Relaxed crystal structures

MnF2 (Pbcn), relaxed in r2SCAN:
{"group": "Pbcn", "cell": {"a": 4.943, "b": 5.798, "c": 5.34}, "sites": [["Mn", "4c", 0, 0.1706, 0.25], ["F", "8d", 0.2716, 0.3931, 0.4205]]}

MnF2 (Fd-3m), relaxed in r2SCAN:
{"group": "Fd-3m", "origin": 2, "cell": {"a": 9.221}, "sites": [["Mn", "16d", 0.5, 0.5, 0.5], ["F", "32e", 0.2709, 0.2709, 0.2709]]}

Mn3F8 (P-1), relaxed in r2SCAN:
{"group": "P-1", "cell": {"a": 5.643, "b": 4.856, "c": 5.738, "alpha": 88.32, "beta": 111.22, "gamma": 91.54}, "sites": [["Mn", "1a", 0, 0, 0], ["Mn", "1g", 0, 0.5, 0.5], ["Mn", "1f", 0.5, 0, 0.5], ["F", "2i", 0.1143, 0.2718, 0.8329], ["F", "2i", 0.1529, 0.2291, 0.3585], ["F", "2i", 0.3263, 0.864, 0.1432], ["F", "2i", 0.3045, 0.7035, 0.6047]]}

Mn5F12 (P-1), relaxed in r2SCAN:
{"group": "P-1", "cell": {"a": 5.769, "b": 4.842, "c": 8.034, "alpha": 89.27, "beta": 93.52, "gamma": 91.05}, "sites": [["Mn", "1a", 0, 0, 0], ["Mn", "2i", 0.8259, 0.5103, 0.3253], ["Mn", "2i", 0.3315, 0.0057, 0.3301], ["F", "2i", 0.8276, 0.7375, 0.1106], ["F", "2i", 0.5438, 0.3008, 0.2651], ["F", "2i", 0.0296, 0.2201, 0.2367], ["F", "2i", 0.2717, 0.8476, 0.1009], ["F", "2i", 0.1281, 0.7007, 0.4296], ["F", "2i", 0.6428, 0.8065, 0.4388]]}

Mn5F12 (C2/m), relaxed in r2SCAN:
{"group": "C2/m", "cell": {"a": 9.29, "b": 6.748, "c": 7.734, "beta": 112.82}, "sites": [["Mn", "2c", 0, 0, 0.5], ["Mn", "4i", 0.3244, 0, 0.3199], ["Mn", "4i", 0.3303, 0, 0.8264], ["F", "4i", 0.1189, 0, 0.7885], ["F", "4i", 0.2346, 0, 0.5256], ["F", "4i", 0.4495, 0, 0.1355], ["F", "8j", 0.1797, 0.2234, 0.1823], ["F", "4h", 0, 0.3093, 0.5]]}
